Relaxed structures from a DFT study of the intrinsic stacking fault on (111) in a random zinc-blende Cd0.75Zn0.25Te alloy

They can include metastable forms and reference structures, such as a clean host or a free molecule. Learned potentials proposed many of the starting structures, and made any amorphous part.

The alloy (54 Cd, 72 Te and 18 Zn atoms), relaxed in r2SCAN:
144
Lattice="13.6692 -7.8919 0 0 15.7838 0 2.2782 1.3153 22.3415" pbc="T T T"
Cd 11.403 -6.521 0.431
Zn 9.213 -2.563 0.444
Cd 6.906 1.257 0.408
Cd 13.656 5.174 0.449
Cd 4.62 13.101 0.417
Zn 13.578 -2.57 0.527
Zn 11.405 1.222 0.49
Cd 2.222 1.352 0.461
Cd 9.133 5.209 0.485
Cd 4.478 5.272 0.457
Cd 2.232 9.269 0.529
Cd 6.872 9.302 0.46
Te 9.257 -2.544 3.135
Te 13.543 -2.553 3.196
Te 6.853 1.299 3.231
Te 11.519 1.254 3.178
Te 11.346 9.19 3.247
Te 2.228 1.283 3.282
Te 13.637 5.08 3.287
Te 4.511 5.286 3.278
Te 9.086 5.253 3.303
Te 6.717 9.333 3.295
Te 4.58 12.998 3.251
Te 2.275 9.385 3.373
Cd 6.872 -1.371 4.122
Zn 11.395 -1.247 4.111
Cd 2.199 6.657 4.142
Cd 2.276 14.369 4.15
Cd 13.606 -5.215 4.207
Cd 4.548 2.613 4.204
Cd 9.199 2.561 4.174
Zn 13.64 2.575 4.197
Cd 11.408 6.55 4.239
Cd 6.802 6.655 4.218
Zn 4.54 10.536 4.246
Cd 9.09 10.598 4.22
Te 11.339 -1.172 6.824
Te 6.827 -1.33 6.95
Te 13.538 2.571 6.888
Te 4.67 10.465 6.923
Te 13.508 -5.309 7.041
Te 4.563 2.608 7.032
Te 9.212 2.6 7.006
Te 2.23 6.545 6.968
Te 2.294 14.416 6.972
Te 6.857 6.701 7.053
Te 11.405 6.712 7.067
Te 9.117 10.444 7.069
Zn 11.373 1.315 7.846
Cd 2.264 9.224 7.844
Cd 9.131 -2.618 7.918
Cd 13.549 -2.606 7.89
Cd 2.215 1.29 7.937
Cd 13.657 5.225 7.933
Cd 4.563 5.287 7.928
Zn 6.861 9.233 7.872
Zn 11.337 9.222 7.934
Cd 6.89 1.294 7.986
Cd 9.143 5.274 7.958
Cd 4.578 13.109 7.991
Te 11.307 1.396 10.545
Te 6.804 9.212 10.538
Te 11.356 9.201 10.603
Te 13.592 -2.644 10.72
Te 2.29 9.212 10.685
Te 8.938 -2.522 10.756
Te 2.276 1.19 10.77
Te 6.945 1.271 10.829
Te 9.156 5.109 10.788
Te 4.541 5.194 10.751
Te 13.848 5.327 10.767
Te 4.571 13.329 10.833
Cd 11.308 -1.234 11.609
Zn 9.143 2.571 11.603
Cd 13.637 2.636 11.603
Cd 6.858 6.572 11.584
Cd 11.449 6.556 11.646
Cd 4.579 10.6 11.626
Cd 9.068 10.556 11.575
Cd 13.651 -5.312 11.69
Zn 6.797 -1.242 11.701
Cd 4.569 2.542 11.732
Cd 2.244 6.558 11.671
Zn 2.327 14.495 11.707
Te 9.143 2.628 14.277
Te 11.369 -1.308 14.426
Te 6.703 -1.2 14.374
Te 13.724 2.608 14.427
Te 6.862 6.569 14.407
Te 4.598 10.511 14.448
Te 9.105 10.554 14.404
Te 2.288 14.586 14.388
Te 13.758 -5.346 14.535
Te 2.262 6.371 14.504
Te 11.566 6.638 14.48
Te 4.431 2.536 14.565
Zn 4.498 -0.021 15.327
Cd 6.812 3.891 15.304
Cd 9.176 7.894 15.343
Zn 13.756 7.891 15.342
Cd 11.431 -3.964 15.384
Cd 9.072 0.022 15.4
Cd 13.688 -0.04 15.406
Zn 2.257 3.849 15.388
Cd 11.415 3.935 15.364
Cd 4.529 7.835 15.373
Cd 2.323 11.915 15.354
Cd 6.849 11.94 15.416
Te 4.584 -0.146 18.003
Te 2.222 3.924 18.047
Te 13.66 7.824 18.005
Te 6.803 3.901 18.14
Te 11.278 -3.868 18.213
Te 9.257 -0.032 18.249
Te 13.598 0.091 18.226
Te 11.398 3.761 18.201
Te 4.557 7.927 18.191
Te 9.092 7.882 18.156
Te 2.454 11.905 18.191
Te 6.919 12.045 18.262
Cd 2.305 1.241 18.978
Cd 6.843 1.225 19.048
Cd 11.41 9.213 19.039
Zn 4.63 13.183 19.036
Cd 13.642 -2.593 19.114
Zn 9.165 -2.542 19.138
Cd 9.125 5.208 19.07
Cd 13.697 5.186 19.078
Cd 4.5 5.251 19.097
Cd 6.845 9.328 19.093
Zn 11.417 1.27 19.159
Cd 2.272 9.255 19.178
Te 4.585 13.168 21.7
Te 9.323 -2.507 21.809
Te 11.533 1.258 21.848
Te 2.254 17.045 21.814
Te 6.811 1.318 21.872
Te 13.656 5.048 21.918
Te 9.073 5.253 21.882
Te 4.348 5.361 21.936
Te 11.407 9.185 21.866
Te 6.825 9.272 21.915
Te 13.69 -2.497 21.952
Te 15.87 1.271 22.013

The alloy (54 Cd, 72 Te and 18 Zn atoms), relaxed in r2SCAN:
144
Lattice="13.6692 -7.8919 0 0 15.7838 0 -2.2782 1.3153 22.3432" pbc="T T T"
Zn 9.195 -2.559 0.437
Cd 6.903 1.247 0.396
Cd 2.227 1.346 0.443
Cd 6.86 9.296 0.449
Cd -0.004 13.059 0.424
Cd 11.4 -6.517 0.453
Zn 13.587 -2.568 0.511
Zn 11.4 1.233 0.523
Cd 9.118 5.2 0.477
Cd 4.469 5.266 0.472
Cd 2.235 9.26 0.49
Cd 4.625 13.1 0.463
Te 9.227 -2.536 3.124
Te 6.859 1.287 3.218
Te 11.519 1.264 3.221
Te -0.095 5.34 3.176
Te 2.253 1.274 3.262
Te 9.067 5.232 3.294
Te 4.503 5.279 3.295
Te 11.356 9.197 3.272
Te 6.691 9.319 3.283
Te 2.29 9.366 3.331
Te -0.005 12.956 3.257
Te 4.596 12.999 3.304
Zn 11.403 -1.281 4.047
Cd 9.062 -5.187 4.174
Cd 6.875 -1.348 4.21
Cd 4.566 2.601 4.202
Cd 9.173 2.555 4.225
Cd -0.022 2.68 4.187
Cd 11.415 6.517 4.157
Cd 6.798 6.65 4.226
Cd 2.208 6.667 4.187
Zn 0.022 10.462 4.193
Cd 2.271 14.373 4.163
Zn 4.519 10.517 4.26
Te 11.351 -1.341 6.735
Te 4.548 10.428 6.949
Te 0.101 10.455 6.885
Te 6.795 -1.181 7.049
Te 0.003 2.629 7.016
Te 4.659 2.604 7.033
Te 11.411 6.532 6.977
Te 2.284 6.691 7.025
Te 8.954 10.482 7.014
Te 2.263 14.466 6.985
Te 9.005 2.572 7.064
Te 6.838 6.72 7.062
Cd 11.414 1.267 7.845
Zn 2.301 9.229 7.816
Cd 9.089 -2.61 7.888
Zn 6.808 1.337 7.946
Cd -0.041 5.317 7.878
Zn 6.764 9.237 7.898
Cd 11.329 9.193 7.922
Cd 4.539 13.112 7.933
Cd 2.323 1.319 8.002
Cd 4.573 5.283 7.96
Cd 9.101 5.268 7.966
Cd 0.015 13.095 7.988
Te 2.256 9.22 10.493
Te 6.738 1.412 10.623
Te 6.795 9.221 10.574
Te 9.072 -2.639 10.718
Te 11.417 1.296 10.685
Te -0.028 5.207 10.707
Te 2.381 1.278 10.843
Te 4.593 5.121 10.791
Te 9.288 5.345 10.795
Te 11.389 9.087 10.759
Te 4.369 13.249 10.769
Te 0.008 13.324 10.833
Cd 6.76 -1.256 11.59
Zn 4.566 2.59 11.638
Cd 9.105 2.641 11.603
Cd 2.286 6.586 11.556
Cd 6.881 6.582 11.641
Cd 4.507 10.546 11.583
Cd 0.035 10.591 11.612
Cd 11.375 -1.339 11.714
Zn 2.231 -1.244 11.703
Cd 0.003 2.562 11.719
Zn 11.442 6.614 11.713
Cd 9.096 10.474 11.681
Te 4.577 2.639 14.302
Te 6.812 -1.316 14.415
Te 2.145 -1.196 14.376
Te 9.177 2.611 14.43
Te 2.294 6.574 14.385
Te 11.402 6.701 14.392
Te 0.042 10.514 14.436
Te 4.547 10.547 14.408
Te 11.376 -1.52 14.532
Te 7.006 6.645 14.477
Te 9.196 10.438 14.529
Te -0.132 2.544 14.556
Cd 2.241 3.904 15.307
Cd 4.61 7.886 15.342
Zn 9.196 7.894 15.343
Zn -0.058 15.773 15.327
Cd 6.871 -3.966 15.391
Zn 11.363 -4.049 15.394
Cd 4.521 0.019 15.396
Cd 9.12 -0.038 15.407
Cd 6.866 3.94 15.36
Cd 11.443 4.029 15.357
Cd -0.024 7.845 15.377
Cd 2.29 11.942 15.409
Te 9.104 7.823 18.007
Te 0.029 15.643 18.002
Te 11.332 -3.97 18.052
Te 2.247 3.9 18.14
Te 6.722 -3.87 18.22
Te 4.709 -0.033 18.246
Te 9.042 0.087 18.227
Te 6.845 3.762 18.2
Te 11.575 4.018 18.195
Te -0.002 7.931 18.193
Te 4.542 7.878 18.154
Te 2.367 12.043 18.255
Cd 2.294 1.22 19.044
Cd 11.417 9.132 18.983
Cd 6.857 9.212 19.049
Zn 0.085 13.188 19.034
Cd 9.085 -2.595 19.127
Zn 4.606 -2.541 19.138
Cd 4.568 5.205 19.069
Cd 9.143 5.184 19.08
Cd -0.056 5.252 19.089
Cd 2.294 9.324 19.081
Zn 6.867 1.273 19.161
Cd 11.379 1.368 19.179
Te 0.047 13.171 21.698
Te 4.755 -2.509 21.81
Te 11.358 9.154 21.817
Te 2.255 1.302 21.869
Te 6.981 1.262 21.851
Te 9.095 5.048 21.921
Te 4.502 5.246 21.881
Te -0.208 5.356 21.926
Te 6.851 9.184 21.877
Te 2.269 9.255 21.9
Te 9.127 -2.494 21.964
Te 11.299 1.277 22.014

The alloy (54 Cd, 72 Te and 18 Zn atoms), relaxed in r2SCAN:
144
Lattice="13.6692 -7.8919 0 0 15.7838 0 0 -2.6306 22.3419" pbc="T T T"
Cd 4.622 -2.676 0.418
Zn 9.206 -2.564 0.411
Cd 6.904 1.25 0.446
Cd 9.124 5.205 0.446
Cd 13.66 5.181 0.441
Cd 4.472 5.273 0.447
Cd 11.399 -6.527 0.469
Zn 13.582 -2.562 0.534
Zn 11.39 1.216 0.513
Cd 2.234 1.344 0.461
Cd 2.232 9.246 0.476
Cd 6.875 9.287 0.484
Te 9.247 -2.535 3.093
Te 13.563 -2.529 3.206
Te 11.501 1.244 3.208
Te 11.343 -6.602 3.288
Te 4.584 -2.766 3.253
Te 2.259 1.27 3.281
Te 6.855 1.295 3.273
Te 13.646 5.092 3.277
Te 4.503 5.294 3.267
Te 9.061 5.252 3.26
Te 6.714 9.306 3.322
Te 2.277 9.351 3.312
Zn 11.379 -1.283 4.114
Zn 13.667 2.569 4.122
Cd 9.077 -5.153 4.196
Cd 13.637 -5.206 4.151
Cd 2.278 -1.418 4.199
Cd 6.888 -1.383 4.16
Cd 4.552 2.64 4.223
Cd 9.193 2.593 4.208
Cd 11.381 6.511 4.225
Cd 2.222 6.661 4.218
Zn 4.509 10.537 4.176
Cd 6.794 6.621 4.262
Te 11.268 -1.359 6.828
Te 13.664 2.575 6.793
Te 4.538 10.525 6.838
Te 13.642 -5.27 6.976
Te 9.07 -5.099 7.04
Te 2.281 -1.342 7.027
Te 6.936 -1.346 6.995
Te 9.13 2.76 7.045
Te 4.583 2.751 7.057
Te 2.386 6.528 7.054
Te 6.835 6.487 7.104
Te 11.238 6.515 7.056
Cd 11.326 -6.572 7.923
Zn 9.111 -2.571 7.889
Cd 13.623 -2.598 7.878
Cd 2.292 1.338 7.932
Cd 11.401 1.287 7.887
Cd 13.611 5.189 7.899
Zn 4.589 5.272 7.916
Zn 9.065 5.263 7.944
Cd 2.277 9.229 7.939
Cd 6.794 9.219 7.924
Cd 4.613 -2.662 7.965
Cd 6.87 1.324 7.952
Te 9.037 -2.518 10.577
Te 4.532 5.255 10.574
Te 9.08 5.251 10.611
Te 13.666 -2.629 10.713
Te 11.586 1.388 10.727
Te 0.003 13.016 10.738
Te 11.325 -6.601 10.75
Te 4.673 -2.677 10.811
Te 2.263 1.244 10.755
Te 6.882 1.166 10.784
Te 6.636 9.316 10.763
Te 2.287 9.402 10.794
Cd 9.024 -5.177 11.58
Zn 6.858 -1.365 11.612
Cd 11.366 -1.281 11.63
Cd 4.582 2.612 11.601
Cd 9.186 2.601 11.634
Cd 6.795 6.613 11.587
Cd 2.296 6.673 11.599
Cd 13.642 -5.285 11.693
Cd 2.291 -1.415 11.715
Cd 11.386 6.508 11.691
Zn 0.052 10.553 11.701
Zn 4.503 10.602 11.703
Te 6.854 -1.318 14.283
Te 9.086 -5.254 14.406
Te 11.444 -1.33 14.446
Te 4.583 2.621 14.42
Te 2.318 6.573 14.429
Te 6.832 6.608 14.414
Te 0.008 10.638 14.381
Te 4.417 10.64 14.373
Te 13.656 -5.465 14.521
Te 9.294 2.687 14.47
Te 11.483 6.485 14.536
Te 2.147 -1.414 14.551
Cd 4.522 -0.058 15.307
Cd 6.907 3.943 15.338
Zn 11.479 3.94 15.345
Zn 2.215 11.819 15.328
Zn 13.649 -7.992 15.389
Cd 11.399 -3.989 15.402
Cd 6.794 -3.93 15.396
Cd 9.127 -0.01 15.369
Cd 2.252 3.903 15.372
Cd 9.16 7.88 15.382
Cd 0.051 7.972 15.359
Cd 4.568 7.994 15.408
Te 13.614 -7.914 18.048
Te 11.384 3.875 18.009
Te 2.303 11.697 18.003
Te 4.518 -0.043 18.14
Te 6.98 -3.982 18.245
Te 11.312 -3.859 18.224
Te 9.119 -0.181 18.204
Te 6.825 3.932 18.152
Te 2.278 3.988 18.192
Te 0.179 7.963 18.193
Te 9.006 7.976 18.211
Te 4.641 8.102 18.253
Cd 4.569 -2.72 19.043
Cd 9.137 5.275 19.036
Zn 2.356 9.242 19.037
Cd 0.025 13.082 18.985
Cd 11.37 -6.54 19.127
Cd 11.421 1.237 19.086
Cd 2.218 1.312 19.099
Cd 6.84 1.258 19.071
Cd 4.578 5.382 19.075
Zn 6.885 9.291 19.138
Zn 9.134 -2.671 19.157
Cd 13.653 -2.582 19.169
Te 2.311 9.221 21.699
Te 7.037 -6.468 21.81
Te 9.245 -2.684 21.846
Te 13.642 5.215 21.821
Te 4.541 -2.628 21.867
Te 11.382 1.094 21.925
Te 6.782 1.29 21.882
Te 2.064 1.41 21.939
Te 9.133 5.243 21.863
Te 4.561 5.319 21.895
Te 11.417 -6.451 21.965
Te 13.572 -2.677 22.004

The alloy (54 Cd, 72 Te and 18 Zn atoms), relaxed in r2SCAN:
144
Lattice="13.6692 -7.8919 0 0 15.7838 0 -2.2782 1.3153 22.3422" pbc="T T T"
Cd 11.411 -6.522 0.429
Zn 9.203 -2.564 0.439
Cd 6.904 1.239 0.41
Cd 2.226 1.343 0.417
Cd -0.012 13.076 0.431
Zn 13.584 -2.555 0.542
Zn 11.396 1.225 0.499
Cd 9.116 5.2 0.494
Cd 4.479 5.279 0.467
Cd 2.229 9.26 0.498
Cd 6.866 9.288 0.458
Cd 4.625 13.098 0.464
Te 9.239 -2.55 3.127
Te 2.244 1.275 3.233
Te 6.86 1.274 3.232
Te 11.508 1.255 3.189
Te -0.105 5.368 3.215
Te 11.379 9.197 3.244
Te 9.061 5.236 3.313
Te 4.518 5.305 3.289
Te 6.696 9.311 3.293
Te 2.263 9.366 3.338
Te -0.028 12.996 3.266
Te 4.59 12.999 3.306
Zn 11.378 -1.263 4.094
Cd 4.553 2.616 4.14
Zn -0.019 10.485 4.143
Cd 9.085 -5.208 4.157
Cd 6.885 -1.372 4.201
Cd 9.188 2.552 4.208
Cd -0.016 2.694 4.171
Cd 11.39 6.545 4.197
Cd 2.222 6.665 4.213
Zn 4.506 10.508 4.229
Cd 2.273 14.385 4.16
Cd 6.806 6.654 4.277
Te 11.279 -1.259 6.79
Te -0.045 10.547 6.812
Te 4.552 10.408 6.898
Te 2.272 -1.302 6.978
Te 6.942 -1.303 7.036
Te 9.107 2.503 7.038
Te 4.581 2.624 6.959
Te 0.02 2.667 6.993
Te 11.256 6.639 7.019
Te 2.394 6.658 7.046
Te 9.119 10.377 6.992
Te 6.852 6.696 7.117
Cd 11.35 -3.9 7.848
Zn 9.141 -0.032 7.849
Cd -0.049 7.901 7.826
Cd 11.367 3.963 7.929
Zn 4.599 7.925 7.889
Zn 9.104 7.889 7.946
Cd 2.273 11.805 7.866
Cd 6.84 11.773 7.892
Cd 4.583 -0.006 7.978
Cd 2.327 3.975 7.964
Cd 6.846 3.969 7.95
Cd -0.051 15.784 7.964
Te 9.124 -0.003 10.529
Te 9.244 7.814 10.627
Te 4.588 7.926 10.562
Te 6.871 -3.961 10.718
Te 11.427 -3.96 10.68
Te -0.02 7.941 10.669
Te 2.287 12.022 10.713
Te 4.395 0.058 10.818
Te 2.353 3.848 10.794
Te 6.68 3.853 10.781
Te 11.377 4.096 10.765
Te -0.02 15.656 10.803
Cd 6.799 -1.264 11.57
Cd 9.101 2.628 11.595
Cd 2.301 6.576 11.561
Cd 6.873 6.569 11.604
Cd 0.023 10.608 11.649
Cd 4.523 10.554 11.625
Zn 2.226 -1.269 11.68
Cd 11.369 -1.318 11.663
Cd -0.002 2.555 11.716
Zn 4.513 2.584 11.679
Zn 11.402 6.606 11.657
Cd 9.162 10.457 11.679
Te 4.549 2.638 14.342
Te 6.828 -1.321 14.405
Te 2.139 -1.202 14.36
Te 9.179 2.607 14.429
Te 2.299 6.565 14.395
Te 7.002 6.636 14.448
Te 11.38 6.706 14.354
Te 4.546 10.552 14.449
Te 11.373 -1.515 14.492
Te 9.209 10.433 14.53
Te 0.029 10.529 14.472
Te -0.139 2.54 14.556
Cd 2.219 3.906 15.344
Cd 4.616 7.877 15.346
Zn 9.186 7.889 15.334
Zn -0.071 15.762 15.307
Cd 6.886 -3.965 15.393
Zn 11.365 -4.037 15.386
Cd 4.525 -0.001 15.387
Cd 9.128 -0.039 15.409
Cd 6.862 3.935 15.353
Cd 11.424 4.049 15.366
Cd -0.028 7.844 15.362
Cd 2.286 11.95 15.43
Te 11.331 -3.957 18.044
Te 9.093 7.821 17.995
Te 0.023 15.638 17.984
Te 6.726 -3.868 18.225
Te 4.705 -0.042 18.239
Te 9.04 0.089 18.226
Te 6.841 3.763 18.196
Te 2.231 3.903 18.171
Te 11.563 4.029 18.202
Te -0.006 7.93 18.182
Te 4.539 7.872 18.158
Te 2.361 12.049 18.271
Cd 11.412 9.136 18.948
Cd 2.288 1.211 19.036
Cd 6.852 9.212 19.047
Zn 0.075 13.193 19.046
Cd 9.086 -2.59 19.132
Zn 4.608 -2.544 19.148
Cd 4.567 5.2 19.079
Cd 9.131 5.191 19.09
Cd -0.07 5.264 19.111
Cd 2.289 9.324 19.075
Zn 6.858 1.272 19.152
Cd 11.38 1.372 19.168
Te 0.039 13.175 21.711
Te 4.759 -2.514 21.82
Te 6.976 1.255 21.841
Te 11.363 9.155 21.782
Te 2.26 1.297 21.862
Te 9.093 5.052 21.928
Te 4.506 5.239 21.892
Te -0.21 5.369 21.947
Te 6.854 9.178 21.876
Te 2.268 9.266 21.896
Te 9.139 -2.491 21.969
Te 11.301 1.275 22.004

The alloy (54 Cd, 72 Te and 18 Zn atoms), relaxed in r2SCAN:
144
Lattice="13.6692 -7.8919 0 0 15.7838 0 0 -2.6306 22.3385" pbc="T T T"
Cd 11.405 -6.521 0.447
Zn 9.211 -2.567 0.437
Cd 6.903 1.25 0.412
Cd 2.228 1.345 0.438
Cd 13.656 5.191 0.433
Cd 6.869 9.294 0.449
Cd 4.623 -2.683 0.456
Zn 13.585 -2.551 0.546
Zn 11.392 1.223 0.492
Cd 9.115 5.198 0.51
Cd 4.471 5.278 0.479
Cd 2.232 9.257 0.478
Te 9.257 -2.555 3.124
Te 13.566 -2.515 3.221
Te 11.507 1.25 3.181
Te 6.852 1.277 3.236
Te 11.362 -6.596 3.264
Te 4.586 -2.783 3.294
Te 2.245 1.261 3.256
Te 13.637 5.109 3.268
Te 9.049 5.226 3.33
Te 4.503 5.292 3.301
Te 6.701 9.313 3.283
Te 2.27 9.366 3.316
Cd 13.646 -5.196 4.147
Zn 11.382 -1.257 4.116
Zn 13.655 2.589 4.105
Cd 9.075 -5.2 4.183
Cd 2.273 -1.417 4.192
Cd 6.895 -1.383 4.159
Cd 9.189 2.536 4.213
Cd 4.547 2.609 4.181
Cd 11.378 6.531 4.22
Cd 2.221 6.679 4.225
Zn 4.511 10.51 4.206
Cd 6.787 6.656 4.267
Te 11.281 -1.24 6.822
Te 13.627 2.65 6.766
Te 4.553 10.424 6.874
Te 9.087 -5.375 7.019
Te 2.277 -1.345 7.014
Te 6.958 -1.328 6.99
Te 9.109 2.474 7.044
Te 4.575 2.62 7.003
Te 0.006 2.681 6.966
Te 11.229 6.616 7.045
Te 2.387 6.698 7.061
Te 6.813 6.714 7.106
Cd 13.611 -7.885 7.898
Cd 11.347 -3.889 7.855
Zn 9.111 -0.056 7.886
Cd 4.618 -0.046 7.947
Cd 13.618 0.047 7.866
Cd 11.381 3.921 7.919
Cd 2.303 4.006 7.935
Cd 6.869 3.984 7.919
Zn 9.065 7.903 7.918
Zn 4.584 7.975 7.914
Cd 2.259 11.747 7.892
Cd 6.797 -3.991 7.951
Te 8.972 -0.108 10.579
Te 9.161 7.899 10.584
Te 4.572 8.104 10.601
Te 11.381 -3.91 10.687
Te 0.042 -0.024 10.723
Te 13.632 0.164 10.718
Te 11.539 3.86 10.749
Te 6.888 3.968 10.745
Te 2.249 11.689 10.748
Te 6.656 -3.891 10.79
Te 4.633 -0.106 10.782
Te 2.286 3.998 10.757
Cd 9.04 -5.231 11.574
Zn 6.824 -1.353 11.606
Cd 11.35 -1.248 11.625
Cd 9.179 2.539 11.624
Cd 4.584 2.598 11.631
Cd 2.304 6.709 11.599
Cd 6.818 6.672 11.584
Zn 4.491 10.568 11.648
Cd 13.656 -5.264 11.688
Cd 2.29 -1.425 11.707
Cd 11.411 6.539 11.686
Zn 0.037 10.534 11.687
Te 6.855 -1.303 14.286
Te 4.418 10.635 14.332
Te 9.094 -5.285 14.405
Te 11.453 -1.316 14.447
Te 2.318 6.599 14.435
Te 6.828 6.628 14.417
Te 0.01 10.645 14.373
Te 13.656 -5.464 14.516
Te 2.148 -1.415 14.549
Te 4.576 2.602 14.452
Te 9.29 2.663 14.465
Te 11.479 6.491 14.537
Cd 4.52 -0.074 15.339
Cd 6.907 3.948 15.313
Zn 11.471 3.937 15.326
Zn 2.223 11.815 15.312
Zn 13.649 -7.991 15.389
Cd 11.397 -3.983 15.382
Cd 6.799 -3.935 15.36
Cd 9.131 -0.021 15.396
Cd 2.248 3.92 15.359
Cd 9.158 7.866 15.419
Cd 0.052 7.989 15.376
Cd 4.568 8.011 15.424
Te 13.618 -7.91 18.046
Te 11.381 3.874 17.993
Te 2.31 11.691 17.988
Te 6.828 3.936 18.135
Te 6.982 -3.986 18.219
Te 11.313 -3.859 18.208
Te 9.115 -0.185 18.224
Te 4.518 -0.052 18.168
Te 2.275 3.989 18.181
Te 0.176 7.968 18.208
Te 9.008 7.966 18.241
Te 4.642 8.102 18.264
Cd 4.574 -2.738 19.044
Zn 2.357 9.245 19.042
Cd 0.028 13.078 18.956
Cd 11.375 -6.533 19.126
Cd 11.415 1.246 19.09
Cd 2.218 1.318 19.103
Cd 6.839 1.272 19.077
Cd 9.138 5.258 19.053
Cd 4.577 5.374 19.068
Zn 6.886 9.299 19.14
Zn 9.134 -2.685 19.152
Cd 13.652 -2.584 19.163
Te 2.314 9.232 21.704
Te 7.038 -6.453 21.812
Te 9.249 -2.693 21.84
Te 13.64 5.217 21.791
Te 4.538 -2.643 21.866
Te 11.37 1.108 21.929
Te 6.78 1.303 21.891
Te 2.067 1.421 21.944
Te 9.133 5.228 21.88
Te 4.553 5.316 21.889
Te 11.422 -6.44 21.966
Te 13.576 -2.671 21.997

The alloy (54 Cd, 72 Te and 18 Zn atoms), relaxed in r2SCAN:
144
Lattice="13.6692 -7.8919 0 0 15.7838 0 2.2782 1.3153 22.342" pbc="T T T"
Cd 11.404 -6.529 0.44
Zn 9.207 -2.567 0.433
Cd 6.901 1.241 0.391
Cd 2.225 1.348 0.424
Cd 13.651 5.187 0.431
Zn 13.579 -2.554 0.547
Zn 11.398 1.221 0.499
Cd 9.119 5.202 0.507
Cd 4.476 5.276 0.464
Cd 2.229 9.264 0.494
Cd 6.863 9.289 0.464
Cd 4.626 13.099 0.461
Te 9.25 -2.551 3.121
Te 13.555 -2.516 3.221
Te 2.248 1.279 3.24
Te 6.85 1.279 3.213
Te 11.516 1.252 3.188
Te 13.635 5.11 3.268
Te 9.067 5.238 3.327
Te 4.516 5.294 3.286
Te 11.366 9.185 3.257
Te 6.699 9.311 3.299
Te 2.269 9.378 3.334
Te 4.597 12.999 3.301
Cd 13.644 -5.198 4.149
Zn 11.37 -1.255 4.121
Zn 13.654 2.599 4.142
Cd 2.277 14.382 4.145
Cd 6.897 -1.367 4.168
Cd 9.185 2.539 4.177
Cd 4.556 2.613 4.171
Cd 11.392 6.54 4.245
Cd 2.224 6.674 4.186
Zn 4.514 10.512 4.239
Cd 9.081 10.584 4.17
Cd 6.798 6.648 4.272
Te 11.249 -1.241 6.828
Te 13.623 2.659 6.809
Te 4.557 10.419 6.912
Te 13.671 -5.22 6.97
Te 6.954 -1.297 6.999
Te 9.091 2.478 7.004
Te 4.586 2.617 6.992
Te 2.391 6.676 7.015
Te 9.099 10.405 7.004
Te 2.282 14.471 6.962
Te 11.252 6.628 7.071
Te 6.83 6.691 7.111
Cd 13.621 0.01 7.813
Cd 11.349 -3.891 7.863
Zn 9.096 -0.017 7.918
Cd 11.338 3.92 7.92
Cd 2.309 3.993 7.906
Zn 4.583 7.932 7.893
Zn 9.072 7.907 7.92
Cd 13.644 7.901 7.943
Cd 2.269 11.804 7.878
Cd 6.825 11.814 7.922
Cd 4.601 -0.039 7.963
Cd 6.87 3.964 7.952
Te 8.957 0.05 10.63
Te 9.15 7.92 10.587
Te 4.555 7.951 10.568
Te 11.439 -3.929 10.695
Te 13.644 0.018 10.653
Te 2.323 3.918 10.726
Te 2.249 11.98 10.727
Te 4.542 -0.139 10.801
Te 6.912 3.848 10.785
Te 11.242 3.848 10.754
Te 13.805 7.809 10.773
Te 6.838 12.022 10.752
Cd 11.296 -1.253 11.596
Zn 6.813 -1.246 11.64
Zn 9.077 2.55 11.608
Cd 13.653 2.663 11.642
Cd 11.411 6.542 11.641
Cd 2.286 6.589 11.628
Cd 6.846 6.581 11.553
Cd 4.553 10.595 11.627
Cd 9.104 10.566 11.607
Cd 13.705 -5.3 11.72
Cd 4.574 2.54 11.727
Zn 2.313 14.47 11.689
Te 6.716 -1.192 14.331
Te 9.11 2.614 14.287
Te 11.366 -1.323 14.42
Te 6.849 6.561 14.386
Te 9.111 10.55 14.437
Te 2.286 14.585 14.379
Te 13.737 2.621 14.463
Te 2.274 6.379 14.471
Te 11.552 6.624 14.479
Te 4.586 10.52 14.454
Te 13.765 -5.346 14.563
Te 4.425 2.535 14.563
Zn 4.507 -0.026 15.307
Cd 6.796 3.893 15.32
Cd 9.161 7.879 15.343
Zn 13.748 7.88 15.338
Cd 11.435 -3.967 15.412
Cd 9.075 0.007 15.408
Cd 13.691 -0.048 15.386
Zn 2.263 3.863 15.387
Cd 11.396 3.919 15.36
Cd 4.53 7.842 15.371
Cd 2.329 11.932 15.39
Cd 6.846 11.955 15.399
Te 4.588 -0.148 17.984
Te 2.229 3.938 18.045
Te 13.656 7.817 18.002
Te 11.285 -3.87 18.239
Te 13.6 0.082 18.211
Te 11.394 3.757 18.2
Te 6.799 3.904 18.153
Te 4.557 7.931 18.186
Te 9.094 7.876 18.156
Te 2.457 11.915 18.219
Te 9.262 -0.04 18.25
Te 6.919 12.052 18.25
Cd 2.307 1.245 18.948
Cd 6.845 1.218 19.037
Cd 11.411 9.206 19.049
Zn 4.64 13.192 19.047
Cd 13.651 -2.591 19.133
Zn 9.161 -2.547 19.147
Cd 9.125 5.205 19.079
Cd 13.687 5.185 19.09
Cd 4.5 5.261 19.109
Cd 6.849 9.333 19.075
Zn 11.424 1.266 19.152
Cd 2.265 9.252 19.168
Te 4.593 13.179 21.711
Te 9.314 -2.515 21.819
Te 2.249 1.267 21.785
Te 11.534 1.252 21.84
Te 6.81 1.299 21.86
Te 13.645 5.049 21.929
Te 9.065 5.245 21.891
Te 4.343 5.37 21.946
Te 11.404 9.176 21.879
Te 6.823 9.266 21.896
Te 13.697 -2.499 21.97
Te 15.859 1.273 22.004
